Relaxed point defects in InSb2Se (P-1)

Each is one defect in a periodic cell, named by the atoms that it adds and removes. Nearby atoms may have rearranged, and its site needn't be the most stable one. Unless it was free, the lattice is the bulk crystal's, which may come from another functional.

In in place of one Sb atom (In13Sb23Se12, charge +2), relaxed in r2SCAN+rVV10:
48
Lattice="3.2644 6.2757 -8.1476 -0.9279 8.2937 9.0764 12.3653 1.5835 -0.1848" pbc="T T T"
Sb 12.274 10.387 -5.07
Sb 10.549 6.563 -4.53
Sb 2.325 5.449 -4.439
Sb 6.481 5.828 -4.389
In 6.181 8.653 -3.76
Sb 14.469 9.657 -3.424
Sb 10.389 9.18 -3.316
Sb 12.766 5.819 -2.881
Sb 8.727 5.206 -2.778
Sb 4.492 4.651 -2.727
Sb 13.957 13.076 -2.401
Sb 5.745 11.998 -2.318
Sb 9.821 12.561 -2.301
Se 11.136 3.032 -0.784
In 12.615 7.705 -0.751
Se 7.033 2.57 -0.691
Se 2.895 1.983 -0.597
In 4.372 6.522 -0.597
In 8.52 7.032 -0.637
Se 8.168 9.69 -0.268
In 13.761 14.943 -0.27
Se 4.119 9.202 -0.199
Se 12.331 10.347 -0.231
In 9.635 14.468 -0.195
In 5.556 13.877 -0.135
In 9.173 2.288 0.89
Se 10.664 6.884 0.911
In 0.891 1.245 1.016
In 5.054 1.855 0.984
Se 2.371 5.804 1.034
Se 6.526 6.292 0.957
In 6.218 8.977 1.437
In 10.325 9.533 1.353
Se 11.779 14.197 1.371
In 2.139 8.473 1.478
Se 3.55 13.146 1.488
Se 7.673 13.73 1.477
Sb 0.567 3.155 3.101
Sb 4.992 3.759 3.143
Sb 10.136 11.429 3.463
Sb 1.938 10.382 3.577
Sb 6.014 10.907 3.588
Sb 4.388 7.015 4.12
Sb 8.462 7.508 4.084
Sb 0.237 6.491 4.218
Sb 12.374 10.749 5.125
Sb 8.253 10.164 5.222
Sb 4.107 9.663 5.306

In in place of one Sb atom (In13Sb23Se12, charge -2), loosely relaxed in r2SCAN+rVV10:
48
Lattice="3.2644 6.2757 -8.1476 -0.9279 8.2937 9.0764 12.3653 1.5835 -0.1848" pbc="T T T"
Sb 12.277 10.368 -5.023
In 4.028 9.436 -4.691
Sb 10.589 6.414 -4.592
Sb 6.402 6.178 -4.536
Sb 2.343 5.472 -4.437
Sb 10.402 8.982 -3.355
Sb 14.418 9.647 -3.314
Sb 6.363 8.693 -3.19
Sb 8.586 5.216 -2.918
Sb 12.826 5.655 -2.914
Sb 4.606 4.737 -2.826
Sb 9.873 12.529 -2.252
Sb 13.987 13.035 -2.335
Sb 5.723 12.023 -2.178
In 12.581 7.97 -1.059
In 8.483 7.239 -0.868
Se 11.09 3.25 -0.745
In 4.346 6.558 -0.654
Se 2.931 2.198 -0.65
Se 7.02 2.702 -0.52
Se 8.235 9.803 -0.004
Se 3.995 9.111 0.078
Se 12.39 10.424 0.155
Se 2.331 5.5 0.735
Se 10.661 6.792 0.685
Se 6.569 6.283 0.826
In 5.01 1.761 1.015
In 9.229 2.273 0.95
In 0.909 1.55 1.073
Se 11.805 14.29 1.146
Se 7.65 13.773 1.207
Se 3.513 13.409 1.41
In 6.229 8.854 1.489
In 10.399 9.307 1.507
In 2.123 7.981 1.878
Sb 4.913 3.656 3.139
Sb 10.131 11.366 3.434
Sb 6.051 10.829 3.519
Sb 1.936 10.347 3.559
Sb 0.332 6.041 4.076
Sb 8.511 7.459 4.113
Sb 4.343 6.961 4.174
Sb 8.258 10.088 5.198
Sb 12.355 10.946 5.166
Sb 4.141 9.594 5.262
In 6.356 8.432 7.736
In 10.55 8.933 7.691
In 2.167 7.879 7.851

In in place of one Sb atom (In13Sb23Se12, charge -4), relaxed in r2SCAN+rVV10:
48
Lattice="3.2644 6.2757 -8.1476 -0.9279 8.2937 9.0764 12.3653 1.5835 -0.1848" pbc="T T T"
In 8.349 7.726 -6.856
In 4.058 9.375 -4.761
Sb 6.494 6.189 -4.635
Sb 10.6 6.52 -4.648
Sb 2.362 5.382 -4.449
Sb 10.374 9.133 -3.439
Sb 14.441 9.591 -3.414
Sb 6.403 8.769 -3.264
Sb 8.633 5.304 -2.958
Sb 12.845 5.639 -2.876
Sb 4.667 4.817 -2.843
Sb 13.974 12.935 -2.338
Sb 5.685 11.977 -2.194
Sb 9.872 12.491 -2.242
In 12.539 8.088 -1.149
Se 11.11 3.231 -0.839
In 4.264 6.781 -0.797
In 8.47 7.19 -0.805
Se 3.039 2.117 -0.594
Se 6.943 2.544 -0.58
Se 8.157 9.704 0.041
Se 4.042 9.244 0.234
Se 12.321 10.531 0.168
Se 2.329 5.629 0.722
Se 6.494 6.084 0.68
Se 10.683 6.793 0.692
In 9.178 2.356 0.822
In 0.933 1.582 0.976
Se 7.662 13.392 1.108
Se 11.849 14.317 1.23
Se 3.509 13.415 1.439
In 10.371 9.3 1.506
In 6.25 8.589 1.726
In 2.094 8.057 1.815
Sb 9.026 4.16 3.016
Sb 4.856 3.896 3.087
Sb 10.077 11.342 3.439
Sb 5.992 10.842 3.539
Sb 1.93 10.286 3.593
Sb 0.285 5.921 4.046
Sb 8.465 7.48 4.116
Sb 4.37 6.895 4.207
Sb 8.201 10.109 5.233
Sb 12.292 11.013 5.231
Sb 4.107 9.734 5.346
In 10.566 8.865 7.675
In 2.204 7.808 7.868
In 6.363 8.266 7.853

In in place of one Sb atom (In13Sb23Se12, charge +1, atomic moments summing to 0.6 μB), relaxed in r2SCAN+rVV10:
48
Lattice="3.2644 6.2757 -8.1476 -0.9279 8.2937 9.0764 12.3653 1.5835 -0.1848" pbc="T T T"
Sb 6.531 5.572 -4.673
Sb 10.577 6.623 -4.628
Sb 2.335 5.458 -4.535
In 6.291 8.31 -3.77
Sb 14.511 9.641 -3.489
Sb 10.446 9.211 -3.378
Sb 12.775 5.841 -2.983
Sb 8.749 5.255 -2.907
Sb 4.509 4.689 -2.844
Sb 13.959 13.064 -2.273
Sb 5.719 12.019 -2.183
Sb 9.811 12.542 -2.184
Se 7.001 2.675 -0.77
Se 11.134 3.171 -0.846
In 12.614 7.686 -0.826
Se 2.882 2.154 -0.665
In 4.375 6.59 -0.734
In 8.482 7.027 -0.727
In 9.615 14.558 -0.184
In 13.767 15.04 -0.234
Se 12.313 10.242 -0.08
Se 8.117 9.573 -0.044
Se 4.169 9.127 0.058
In 9.142 2.517 0.816
Se 6.537 5.966 0.774
Se 10.673 6.695 0.784
In 5.024 2.066 0.948
Se 2.413 5.657 0.893
In 0.868 1.498 0.967
Se 11.751 14.406 1.408
In 10.326 9.276 1.478
Se 3.54 13.376 1.549
Se 7.624 13.93 1.504
In 2.147 8.245 1.6
In 6.268 8.528 1.699
Sb 9.047 4.264 3.054
Sb 0.73 3.203 3.217
Sb 4.924 3.793 3.246
Sb 10.115 11.355 3.415
Sb 1.899 10.309 3.54
Sb 6.005 10.818 3.519
Sb 4.383 7.024 4.232
Sb 8.432 7.539 4.208
Sb 0.215 6.502 4.326
Sb 12.326 10.776 5.14
Sb 8.212 10.221 5.238
Sb 4.076 9.705 5.294
In 2.262 7.754 8.005

In in place of one Sb atom (In13Sb23Se12, charge -3, atomic moments summing to 0.6 μB), relaxed in r2SCAN+rVV10:
48
Lattice="3.2644 6.2757 -8.1476 -0.9279 8.2937 9.0764 12.3653 1.5835 -0.1848" pbc="T T T"
In 8.357 7.718 -6.87
In 4.04 9.396 -4.728
Sb 6.485 6.142 -4.592
Sb 10.603 6.48 -4.646
Sb 2.379 5.376 -4.495
Sb 10.394 9.079 -3.402
Sb 14.422 9.52 -3.386
Sb 6.36 8.719 -3.216
Sb 8.642 5.272 -2.938
Sb 12.881 5.614 -2.93
Sb 4.64 4.758 -2.843
Sb 9.877 12.511 -2.266
Sb 13.953 13.001 -2.323
Sb 5.696 11.991 -2.18
In 12.568 8.021 -1.115
Se 11.106 3.249 -0.81
In 4.294 6.742 -0.781
In 8.449 7.193 -0.812
Se 6.93 2.577 -0.558
Se 3.041 2.137 -0.548
Se 8.169 9.717 0.025
Se 12.314 10.485 0.093
Se 4.066 9.245 0.191
Se 6.499 6.112 0.729
Se 10.697 6.8 0.654
In 9.166 2.356 0.838
Se 2.311 5.656 0.759
In 0.925 1.582 1.011
Se 7.672 13.425 1.108
Se 11.828 14.321 1.21
Se 3.51 13.429 1.442
In 10.37 9.305 1.495
In 2.099 8.134 1.737
In 6.26 8.64 1.708
Sb 4.871 3.786 3.144
Sb 9.021 4.136 3.051
Sb 10.077 11.375 3.406
Sb 5.988 10.874 3.527
Sb 1.933 10.306 3.563
Sb 0.279 5.955 4.078
Sb 8.472 7.516 4.099
Sb 4.377 6.891 4.195
Sb 8.203 10.147 5.212
Sb 12.284 10.996 5.187
Sb 4.107 9.692 5.312
In 10.557 8.896 7.706
In 6.355 8.306 7.815
In 2.203 7.831 7.872

In in place of one Se atom (In13Sb24Se11, charge +1), loosely relaxed in r2SCAN+rVV10:
48
Lattice="3.2644 6.2757 -8.1476 -0.9279 8.2937 9.0764 12.3653 1.5835 -0.1848" pbc="T T T"
In 12.479 8.383 -7.245
In 8.364 7.627 -6.954
Sb 10.529 6.553 -4.556
Sb 2.42 5.434 -4.492
Sb 6.494 6.031 -4.424
Sb 10.367 9.28 -3.589
Sb 14.414 9.669 -3.462
Sb 6.178 8.641 -3.252
Sb 12.831 5.975 -2.87
Sb 4.617 4.588 -2.807
Sb 8.697 5.258 -2.772
Sb 14.032 13.004 -2.422
Sb 9.907 12.433 -2.324
Sb 5.645 12.005 -2.231
In 12.261 8.446 -1.388
Se 11.199 2.903 -0.753
In 8.53 7.165 -0.665
Se 3.002 1.92 -0.477
Se 6.96 2.454 -0.484
In 4.192 6.308 -0.463
Se 8.162 9.805 -0.195
In 5.552 13.898 -0.17
In 13.824 14.806 -0.233
Se 3.978 9.115 -0.142
Se 12.244 10.784 -0.1
Se 10.923 7.167 0.602
Se 6.558 6.324 0.942
In 0.958 1.15 1.044
Se 7.753 13.393 1.241
Se 11.773 14.06 1.308
In 6.14 8.964 1.404
In 10.307 9.671 1.413
Se 3.617 13.061 1.514
In 2.021 8.497 1.603
In 2.479 5.545 1.855
Sb 9.094 4.136 2.864
Sb 4.69 3.553 3.014
Sb 0.809 3.129 3.121
Sb 6.088 10.851 3.544
Sb 1.946 10.488 3.637
Sb 10.075 11.496 3.583
Sb 8.537 7.418 4.058
Sb 4.345 6.891 4.18
Sb 0.221 6.658 4.294
Sb 8.252 10.013 5.228
Sb 12.356 10.95 5.245
Sb 4.16 9.639 5.262
In 6.382 8.204 7.802

In in place of one Se atom (In13Sb24Se11, charge -1), relaxed in r2SCAN+rVV10:
48
Lattice="3.2644 6.2757 -8.1476 -0.9279 8.2937 9.0764 12.3653 1.5835 -0.1848" pbc="T T T"
In 12.426 8.495 -7.12
In 4.179 7.273 -6.898
In 8.354 7.764 -6.832
Sb 3.975 9.346 -4.913
Sb 6.391 6.138 -4.454
Sb 2.295 5.54 -4.383
Sb 10.343 6.863 -4.442
Sb 10.262 9.485 -3.255
Sb 14.385 9.741 -3.312
Sb 6.166 8.762 -3.203
Sb 12.626 5.723 -3.084
Sb 4.563 4.66 -2.795
Sb 8.612 5.229 -2.831
Sb 5.769 12.099 -2.254
In 8.444 6.966 -0.589
In 12.597 7.025 -0.569
Se 11.144 3.266 -0.507
Se 6.922 2.75 -0.395
In 4.258 6.495 -0.44
Se 2.882 2.173 -0.264
Se 8.292 9.652 -0.289
Se 12.579 9.722 -0.335
Se 4.045 9.204 -0.057
Se 10.505 6.736 1.048
In 2.523 4.738 1.078
Se 6.494 6.375 1.092
Se 7.712 13.635 1.07
Se 11.772 14.293 1.087
Se 3.56 13.121 1.17
In 10.467 9.458 1.259
In 6.249 9.065 1.367
In 2.265 8.046 1.782
Sb 4.674 3.804 3.099
Sb 8.981 4.163 3.09
Sb 10.261 11.483 3.272
Sb 1.906 10.516 3.352
Sb 6.123 11.064 3.368
Sb 8.552 7.552 4.015
Sb 0.34 6.331 4.11
Sb 4.433 6.919 4.105
Sb 12.498 10.666 4.913
Sb 4.134 9.846 5.047
Sb 8.348 10.211 5.027
Sb 10.716 6.924 5.774
Sb 6.68 6.471 5.866
In 10.454 9.06 7.635
In 6.326 8.589 7.708
In 2.242 7.943 7.771

In in place of one Se atom (In13Sb24Se11, charge -3), relaxed in r2SCAN+rVV10:
48
Lattice="3.2644 6.2757 -8.1476 -0.9279 8.2937 9.0764 12.3653 1.5835 -0.1848" pbc="T T T"
In 4.238 7.197 -6.785
In 8.34 7.69 -6.821
Sb 6.427 6.149 -4.566
Sb 10.48 6.632 -4.583
Sb 2.405 5.387 -4.517
Sb 10.34 9.259 -3.374
Sb 6.094 8.797 -3.272
Sb 14.322 9.491 -3.274
Sb 12.821 5.62 -3.032
Sb 8.63 5.278 -2.859
Sb 4.631 4.654 -2.834
Sb 13.981 13.098 -2.349
Sb 5.751 12.04 -2.233
Sb 9.985 12.571 -2.248
In 12.861 7.857 -0.999
In 8.443 7.061 -0.662
Se 11.226 3.152 -0.565
In 4.075 6.688 -0.6
Se 6.931 2.604 -0.49
Se 2.865 2.302 -0.243
Se 8.215 9.697 -0.188
Se 3.997 9.348 0.088
Se 12.475 10.346 0.097
Se 10.717 6.825 0.674
In 9.175 2.266 0.913
Se 6.431 6.29 0.936
Se 7.609 13.546 0.98
In 2.247 4.771 1.07
Se 3.685 13.059 1.122
Se 11.806 14.255 1.231
In 10.392 9.371 1.391
In 6.203 8.946 1.462
In 2.237 8.026 1.942
Sb 4.732 3.823 3.135
Sb 9.031 4.131 3.053
Sb 0.641 3.272 3.173
Sb 10.084 11.42 3.329
Sb 1.932 10.512 3.431
Sb 6.101 10.979 3.456
Sb 8.545 7.507 4.049
Sb 4.46 6.786 4.139
Sb 0.327 6.275 4.166
Sb 12.37 10.988 5.045
Sb 8.274 10.122 5.145
Sb 4.08 9.951 5.213
In 2.215 8.09 7.596
In 10.533 8.883 7.74
In 6.367 8.371 7.798

Sb in place of one In atom (In11Sb25Se12, charge +2), loosely relaxed in r2SCAN+rVV10:
48
Lattice="3.2644 6.2757 -8.1476 -0.9279 8.2937 9.0764 12.3653 1.5835 -0.1848" pbc="T T T"
In 8.383 7.695 -7.017
In 12.43 8.179 -7.043
Sb 4.258 6.972 -6.641
Sb 10.561 6.505 -4.409
Sb 2.347 5.49 -4.294
Sb 6.447 5.907 -4.33
Sb 14.478 9.881 -3.572
Sb 6.163 8.746 -3.45
Sb 10.347 9.184 -3.38
Sb 12.81 5.797 -2.772
Sb 4.522 4.712 -2.59
Sb 8.685 5.28 -2.611
In 4.366 6.78 -0.655
In 8.452 7.377 -0.704
In 12.597 7.768 -0.727
Se 7.057 2.26 -0.549
Se 12.326 10.467 -0.398
Se 11.337 2.834 -0.327
Se 4.038 9.444 -0.284
Se 8.183 10.057 -0.282
In 13.813 14.842 -0.315
Se 2.766 1.68 -0.244
In 9.673 14.238 -0.226
In 5.533 13.688 -0.148
Se 10.576 7.131 0.906
Se 2.384 6.043 1.009
Se 6.48 6.676 0.956
Se 3.61 12.515 1.247
In 6.159 9.342 1.326
In 10.348 9.801 1.276
Se 11.856 13.9 1.303
In 2.073 8.719 1.412
Se 7.705 13.376 1.406
Sb 8.932 4.076 2.914
Sb 0.735 3.262 2.96
Sb 4.922 3.545 2.995
Sb 10.201 11.491 3.559
Sb 1.939 10.46 3.683
Sb 6.056 10.993 3.667
Sb 8.466 7.54 3.927
Sb 4.379 7.023 3.988
Sb 0.257 6.544 4.054
Sb 8.32 10.101 5.23
Sb 12.404 10.724 5.22
Sb 4.143 9.595 5.307
Sb 10.693 6.85 5.557
Sb 2.472 5.747 5.683
Sb 6.571 6.258 5.651

Sb in place of one In atom (In11Sb25Se12, charge -2), loosely relaxed in r2SCAN+rVV10:
48
Lattice="3.2644 6.2757 -8.1476 -0.9279 8.2937 9.0764 12.3653 1.5835 -0.1848" pbc="T T T"
In 8.422 7.717 -7.014
In 12.431 8.064 -6.822
Sb 4.229 7.224 -6.705
Sb 2.358 5.602 -4.489
Sb 6.477 5.931 -4.475
Sb 10.647 6.491 -4.529
Sb 14.501 9.902 -3.637
Sb 6.184 8.637 -3.452
Sb 10.359 9.222 -3.413
Sb 12.905 5.924 -2.872
Sb 8.718 5.277 -2.761
Sb 4.532 4.758 -2.721
Sb 9.879 12.457 -2.418
Sb 5.695 11.957 -2.325
In 8.414 7.592 -1.008
In 12.536 7.9 -0.884
In 4.396 6.752 -0.702
Se 7.093 2.428 -0.427
Se 11.263 2.906 -0.354
Se 2.835 1.76 -0.299
In 13.818 14.891 -0.255
Se 12.244 10.44 -0.16
Se 4.034 9.341 -0.098
In 5.547 13.711 -0.101
Se 8.198 10.115 0.019
Se 10.573 6.859 0.592
Se 2.364 5.883 0.844
Se 6.579 6.518 0.816
Se 11.819 13.818 1.153
Se 3.618 12.612 1.316
Se 7.781 13.463 1.348
In 2.057 8.477 1.542
In 6.208 9.09 1.464
In 10.351 9.382 1.591
Sb 8.911 4.285 2.949
Sb 0.743 3.444 2.953
Sb 4.894 3.551 3.005
Sb 1.908 10.409 3.636
Sb 5.976 10.885 3.649
Sb 10.11 11.503 3.566
Sb 8.526 7.456 3.995
Sb 4.365 6.89 4.086
Sb 0.213 6.667 4.217
Sb 12.337 10.833 5.244
Sb 4.099 9.469 5.293
Sb 8.225 10.238 5.318
Sb 10.723 6.841 5.684
In 6.421 8.196 7.762

Sb in place of one In atom (In11Sb25Se12, charge -4), relaxed in r2SCAN+rVV10:
48
Lattice="3.2644 6.2757 -8.1476 -0.9279 8.2937 9.0764 12.3653 1.5835 -0.1848" pbc="T T T"
In 8.374 7.697 -6.952
In 12.43 8.079 -6.797
Sb 4.288 7.153 -6.657
Sb 10.643 6.504 -4.559
Sb 2.322 5.577 -4.53
Sb 6.518 5.657 -4.537
Sb 14.442 9.854 -3.603
Sb 6.065 8.952 -3.413
Sb 10.338 9.226 -3.394
Sb 12.887 5.893 -2.882
Sb 8.741 5.309 -2.751
Sb 4.503 4.755 -2.735
Sb 14.014 13.089 -2.42
Sb 5.824 11.826 -2.326
In 8.402 7.527 -0.976
In 4.365 6.862 -0.821
In 12.569 7.829 -0.828
Se 7.067 2.434 -0.404
Se 11.278 2.921 -0.301
In 13.817 14.949 -0.287
Se 2.778 2.128 -0.056
Se 12.239 10.361 -0.112
Se 4.169 9.367 0.056
Se 8.163 9.92 0.135
Se 6.561 6.186 0.554
Se 10.582 6.727 0.568
Se 2.411 5.891 0.875
Se 3.728 12.821 1.096
Se 11.837 13.813 1.115
Se 7.612 13.517 1.207
In 2.105 8.474 1.517
In 10.344 9.255 1.681
In 6.299 8.621 1.789
Sb 0.615 3.412 2.944
Sb 4.885 3.596 3.02
Sb 8.857 4.33 2.966
Sb 10.114 11.557 3.509
Sb 1.908 10.369 3.632
Sb 5.993 10.954 3.608
Sb 8.545 7.558 3.991
Sb 4.413 6.973 4.085
Sb 0.28 6.509 4.198
Sb 12.388 10.712 5.239
Sb 4.089 9.585 5.345
Sb 8.258 10.29 5.281
Sb 6.635 6.3 5.755
In 2.186 7.969 7.594
In 6.374 8.205 7.852

Sb in place of one In atom (In11Sb25Se12, charge -6), relaxed in r2SCAN+rVV10:
48
Lattice="3.2644 6.2757 -8.1476 -0.9279 8.2937 9.0764 12.3653 1.5835 -0.1848" pbc="T T T"
In 8.363 7.685 -6.924
In 12.502 8.032 -6.738
Sb 4.249 7.029 -6.631
Sb 6.588 5.601 -4.55
Sb 10.644 6.547 -4.58
Sb 2.409 5.257 -4.525
Sb 14.437 10.065 -3.536
Sb 6.086 8.977 -3.356
Sb 10.316 9.253 -3.382
Sb 12.837 5.848 -2.866
Sb 4.61 4.684 -2.717
Sb 8.822 5.221 -2.74
Sb 5.826 11.87 -2.293
Sb 9.862 12.534 -2.348
Sb 14.078 12.84 -2.321
In 8.374 7.575 -1.064
In 4.355 6.953 -0.978
In 12.562 7.88 -0.883
Se 7.071 2.511 -0.301
Se 2.75 2.081 -0.023
Se 11.259 3.168 -0.033
Se 12.337 10.371 -0.007
Se 4.082 9.355 0.122
Se 8.125 9.956 0.167
Se 6.537 6.2 0.459
Se 2.463 5.709 0.629
Se 10.571 6.836 0.607
Se 3.52 12.925 0.846
Se 11.885 13.985 0.919
Se 7.609 13.564 1.084
In 10.333 9.329 1.588
In 2.211 8.167 1.766
In 6.269 8.566 1.796
Sb 0.666 3.372 2.945
Sb 8.841 4.345 2.947
Sb 4.859 3.633 3.014
Sb 5.929 10.981 3.504
Sb 10.066 11.436 3.541
Sb 1.8 10.429 3.617
Sb 4.381 7.011 4.048
Sb 8.578 7.327 4.035
Sb 0.267 6.37 4.234
Sb 4.035 9.677 5.293
Sb 12.313 10.638 5.269
Sb 8.18 10.282 5.356
In 10.407 9.145 7.417
In 2.155 8.028 7.559
In 6.393 8.351 7.756

Sb in place of one In atom (In11Sb25Se12, charge -5, atomic moments summing to 0.5 μB), relaxed in r2SCAN+rVV10:
48
Lattice="3.2644 6.2757 -8.1476 -0.9279 8.2937 9.0764 12.3653 1.5835 -0.1848" pbc="T T T"
In 8.368 7.793 -7
In 12.49 8.049 -6.784
Sb 4.234 7.094 -6.655
Sb 10.621 6.559 -4.577
Sb 2.355 5.415 -4.532
Sb 6.56 5.593 -4.533
Sb 14.431 10.007 -3.565
Sb 6.087 8.958 -3.383
Sb 10.317 9.219 -3.38
Sb 12.84 5.861 -2.892
Sb 8.809 5.186 -2.752
Sb 4.538 4.722 -2.728
Sb 5.816 11.855 -2.293
Sb 9.852 12.529 -2.337
Sb 14.071 12.875 -2.339
In 8.348 7.595 -1.101
In 12.546 7.862 -0.883
In 4.379 6.851 -0.847
Se 7.093 2.458 -0.433
Se 2.739 2.109 -0.078
Se 11.243 3.171 -0.106
Se 12.337 10.381 -0.061
Se 4.133 9.286 0.149
Se 8.075 9.979 0.181
Se 6.589 6.156 0.502
Se 10.54 6.877 0.619
Se 2.416 5.703 0.719
Se 3.541 12.946 0.876
Se 11.939 13.957 0.943
Se 7.586 13.591 1.186
In 10.317 9.389 1.513
In 2.166 8.197 1.722
In 6.31 8.528 1.847
Sb 0.644 3.406 2.95
Sb 4.869 3.656 3.021
Sb 8.842 4.34 2.958
Sb 5.944 10.969 3.535
Sb 10.131 11.434 3.507
Sb 1.834 10.374 3.612
Sb 8.569 7.322 4.036
Sb 4.39 7.011 4.081
Sb 0.279 6.384 4.239
Sb 4.039 9.647 5.312
Sb 8.229 10.336 5.32
Sb 12.339 10.638 5.275
In 10.44 9.1 7.435
In 2.174 8.011 7.587
In 6.401 8.221 7.855

Sb in place of one Se atom (In12Sb25Se11, charge +1), relaxed in r2SCAN+rVV10:
48
Lattice="3.2644 6.2757 -8.1476 -0.9279 8.2937 9.0764 12.3653 1.5835 -0.1848" pbc="T T T"
Sb 12.281 10.387 -5.044
Sb 10.495 6.524 -4.673
Sb 2.322 5.449 -4.472
Sb 6.408 6.085 -4.545
Sb 14.473 9.632 -3.381
Sb 6.215 8.706 -3.306
Sb 10.389 9.08 -3.345
Sb 12.698 5.795 -3.007
Sb 8.616 5.284 -2.903
Sb 4.568 4.718 -2.845
Sb 13.958 13.043 -2.314
Sb 5.702 12.022 -2.238
Sb 9.872 12.509 -2.237
Se 11.127 3.112 -0.755
Se 7.027 2.582 -0.69
In 8.498 7.139 -0.74
In 12.638 7.499 -0.69
Se 2.88 2.106 -0.638
In 4.38 6.406 -0.53
In 13.758 15.017 -0.289
Se 8.197 9.775 -0.202
Se 12.381 10.191 -0.227
In 9.644 14.489 -0.226
Se 4.068 9.109 -0.131
In 5.03 1.832 0.943
In 9.161 2.322 0.898
Se 6.601 6.301 0.949
Se 10.563 6.819 0.892
In 0.911 1.307 0.999
Sb 2.427 5.421 1.255
In 6.214 8.951 1.413
In 10.358 9.482 1.352
Se 7.624 13.753 1.37
Se 11.784 14.241 1.354
Se 3.552 13.233 1.453
In 2.135 8.297 1.588
Sb 4.887 3.669 3.13
Sb 0.715 3.122 3.196
Sb 10.157 11.397 3.436
Sb 1.942 10.358 3.534
Sb 6.081 10.879 3.496
Sb 8.491 7.448 4.131
Sb 0.203 6.401 4.238
Sb 4.407 6.928 4.199
Sb 12.392 10.714 5.1
Sb 4.155 9.666 5.226
Sb 8.277 10.127 5.185
In 2.237 7.739 7.924

Sb in place of one Se atom (In12Sb25Se11, charge -1), relaxed in r2SCAN+rVV10:
48
Lattice="3.2644 6.2757 -8.1476 -0.9279 8.2937 9.0764 12.3653 1.5835 -0.1848" pbc="T T T"
In 8.322 7.733 -6.97
In 12.468 8.284 -7.018
In 4.236 7.153 -6.877
Sb 3.933 9.243 -4.968
Sb 8.191 9.786 -4.998
Sb 12.235 10.272 -5.001
Sb 10.532 6.451 -4.455
Sb 6.393 6.08 -4.363
Sb 2.279 5.463 -4.23
Sb 6.171 8.722 -3.26
Sb 10.34 9.022 -3.261
Sb 14.435 9.677 -3.285
Sb 12.74 5.606 -2.801
Sb 4.571 4.643 -2.677
Sb 8.612 5.162 -2.736
In 8.487 7.116 -0.669
In 12.664 7.479 -0.614
In 4.358 6.438 -0.452
Se 7.011 2.591 -0.371
Se 11.134 3.157 -0.402
Se 8.195 9.803 -0.36
Se 12.353 10.245 -0.379
Se 2.861 2.091 -0.306
Se 4.071 9.193 -0.277
Se 6.566 6.499 1.046
Se 10.547 6.982 0.967
Se 3.576 13.013 1.133
Se 7.662 13.564 1.087
Se 11.835 14.102 1.096
In 10.334 9.663 1.212
In 6.185 9.178 1.281
Sb 2.4 5.65 1.406
In 2.104 8.509 1.452
Sb 10.179 11.536 3.331
Sb 1.942 10.545 3.443
Sb 6.075 11.054 3.413
Sb 4.432 6.996 4.031
Sb 8.529 7.505 3.983
Sb 0.268 6.393 4.086
Sb 12.438 10.68 4.921
Sb 8.311 10.159 5.029
Sb 4.174 9.672 5.079
Sb 10.7 6.925 5.743
Sb 2.485 5.879 5.805
Sb 6.61 6.39 5.785
In 2.211 7.944 7.735
In 10.458 9.002 7.651
In 6.374 8.41 7.753

Sb in place of one Se atom (In12Sb25Se11, charge -3), relaxed in r2SCAN+rVV10:
48
Lattice="3.2644 6.2757 -8.1476 -0.9279 8.2937 9.0764 12.3653 1.5835 -0.1848" pbc="T T T"
In 8.356 7.863 -7.043
In 12.498 8.175 -6.9
In 4.235 7.109 -6.839
Sb 3.918 9.27 -4.994
Sb 8.174 9.795 -4.963
Sb 12.21 10.358 -4.999
Sb 10.557 6.424 -4.515
Sb 6.439 5.99 -4.408
Sb 2.311 5.516 -4.294
Sb 14.421 9.703 -3.304
Sb 6.205 8.621 -3.239
Sb 10.314 9.022 -3.24
Sb 8.696 5.014 -2.819
Sb 12.768 5.675 -2.847
Sb 4.581 4.658 -2.678
Sb 9.881 12.596 -2.344
In 8.405 7.504 -1.105
In 12.62 7.553 -0.654
Se 7.085 2.686 -0.354
Se 11.145 3.093 -0.393
In 4.401 6.429 -0.435
Se 2.836 2.06 -0.327
Se 12.323 10.289 -0.297
Se 4.11 9.162 -0.192
Se 8.13 10.182 -0.093
Se 10.424 6.953 0.73
Se 6.702 6.435 0.864
Se 11.816 14.019 1.014
Se 3.584 12.965 1.126
Se 7.707 13.658 1.164
In 10.304 9.561 1.298
Sb 2.376 5.624 1.35
In 6.243 9.026 1.391
In 2.113 8.474 1.491
Sb 10.149 11.487 3.377
Sb 1.917 10.518 3.478
Sb 6.005 10.977 3.453
Sb 8.533 7.401 3.998
Sb 0.264 6.408 4.103
Sb 4.438 6.993 4.059
Sb 12.403 10.693 4.974
Sb 8.221 10.278 5.135
Sb 4.139 9.636 5.171
Sb 2.49 5.828 5.824
Sb 10.715 6.902 5.754
In 6.376 8.506 7.659
In 10.451 8.961 7.664
In 2.265 7.883 7.787

Se in place of one In atom (In11Sb24Se13, charge +1), loosely relaxed in r2SCAN+rVV10:
48
Lattice="3.2644 6.2757 -8.1476 -0.9279 8.2937 9.0764 12.3653 1.5835 -0.1848" pbc="T T T"
In 12.515 8.094 -6.947
Se 4.13 7.068 -6.488
Sb 6.405 5.849 -4.504
Sb 10.547 6.498 -4.483
Sb 2.26 5.462 -4.317
Sb 6.105 8.697 -3.56
Sb 10.227 9.178 -3.488
Sb 14.385 9.76 -3.462
Sb 4.512 4.729 -2.667
Sb 8.611 5.315 -2.716
Sb 12.709 5.82 -2.735
Se 3.107 1.721 -1.025
In 8.418 7.421 -0.804
In 12.557 7.855 -0.787
In 4.325 6.767 -0.69
Se 7.297 2.277 -0.604
Se 4.013 9.419 -0.278
Se 8.144 10.086 -0.305
Se 12.305 10.523 -0.324
Se 11.491 2.701 -0.178
In 9.698 14.204 -0.166
In 13.957 14.665 -0.133
In 5.523 13.653 -0.041
In 5.024 1.709 0.734
Se 10.523 7.152 0.826
Se 6.476 6.645 0.882
Se 2.339 6.021 0.97
In 6.15 9.299 1.309
In 10.29 9.787 1.281
Se 3.721 12.426 1.432
Se 11.875 13.797 1.353
In 2.084 8.667 1.463
Se 7.71 13.544 1.495
Sb 0.58 3.086 2.92
Sb 4.81 3.596 2.877
Sb 8.921 4.062 2.942
Sb 10.175 11.494 3.546
Sb 6.091 10.949 3.627
Sb 1.958 10.454 3.71
Sb 8.453 7.587 4
Sb 0.232 6.61 4.14
Sb 4.351 7.129 4.093
Sb 12.362 10.775 5.24
Sb 8.329 10.167 5.285
Sb 4.155 9.769 5.442
Sb 10.69 6.839 5.594
Sb 2.454 5.736 5.724
Sb 6.555 6.259 5.689
